Relaxed crystal structures

V6Co16Si7 (Fm-3m), relaxed in r2SCAN:
{"group": "Fm-3m", "cell": {"a": 10.934}, "sites": [["V", "24e", 0.2002, 0, 0], ["Si", "4b", 0.5, 0.5, 0.5], ["Si", "24d", 0, 0.25, 0.25], ["Co", "32f", 0.382, 0.382, 0.382], ["Co", "32f", 0.1683, 0.1683, 0.1683]]}

Ta3Co8Si3 (Fm-3m), relaxed in r2SCAN:
{"group": "Fm-3m", "cell": {"a": 11.067}, "sites": [["Ta", "24e", 0.2051, 0, 0], ["Si", "24d", 0, 0.25, 0.25], ["Co", "32f", 0.3843, 0.3843, 0.3843], ["Co", "32f", 0.1709, 0.1709, 0.1709]]}

Ta3Co8Si3 (Fm-3m), no spin, relaxed in r2SCAN:
{"group": "Fm-3m", "cell": {"a": 10.999}, "sites": [["Ta", "24e", 0.204, 0, 0], ["Si", "24d", 0, 0.25, 0.25], ["Co", "32f", 0.3849, 0.3849, 0.3849], ["Co", "32f", 0.1677, 0.1677, 0.1677]]}

Ta3Co8Be3 (Fm-3m), relaxed in r2SCAN:
{"group": "Fm-3m", "cell": {"a": 10.845}, "sites": [["Ta", "24e", 0.2054, 0, 0], ["Be", "24d", 0, 0.25, 0.25], ["Co", "32f", 0.3823, 0.3823, 0.3823], ["Co", "32f", 0.171, 0.171, 0.171]]}

Ta3Co8Be3 (Fm-3m), no spin, relaxed in r2SCAN:
{"group": "Fm-3m", "cell": {"a": 10.757}, "sites": [["Ta", "24e", 0.206, 0, 0], ["Be", "24d", 0, 0.25, 0.25], ["Co", "32f", 0.3825, 0.3825, 0.3825], ["Co", "32f", 0.1699, 0.1699, 0.1699]]}

W6Co16Si7 (Fm-3m), relaxed in r2SCAN:
{"group": "Fm-3m", "cell": {"a": 10.979}, "sites": [["W", "24e", 0.1985, 0, 0], ["Si", "4b", 0.5, 0.5, 0.5], ["Si", "24d", 0, 0.25, 0.25], ["Co", "32f", 0.382, 0.382, 0.382], ["Co", "32f", 0.1647, 0.1647, 0.1647]]}

Re6Co16Si7 (Fm-3m), relaxed in r2SCAN:
{"group": "Fm-3m", "cell": {"a": 10.977}, "sites": [["Re", "24e", 0.1716, 0, 0], ["Si", "4b", 0.5, 0.5, 0.5], ["Si", "24d", 0, 0.25, 0.25], ["Co", "32f", 0.3827, 0.3827, 0.3827], ["Co", "32f", 0.1715, 0.1715, 0.1715]]}

Mo6Co16Si7 (Fm-3m), relaxed in r2SCAN:
{"group": "Fm-3m", "cell": {"a": 11.009}, "sites": [["Mo", "24e", 0.1955, 0, 0], ["Si", "4b", 0.5, 0.5, 0.5], ["Si", "24d", 0, 0.25, 0.25], ["Co", "32f", 0.382, 0.382, 0.382], ["Co", "32f", 0.171, 0.171, 0.171]]}
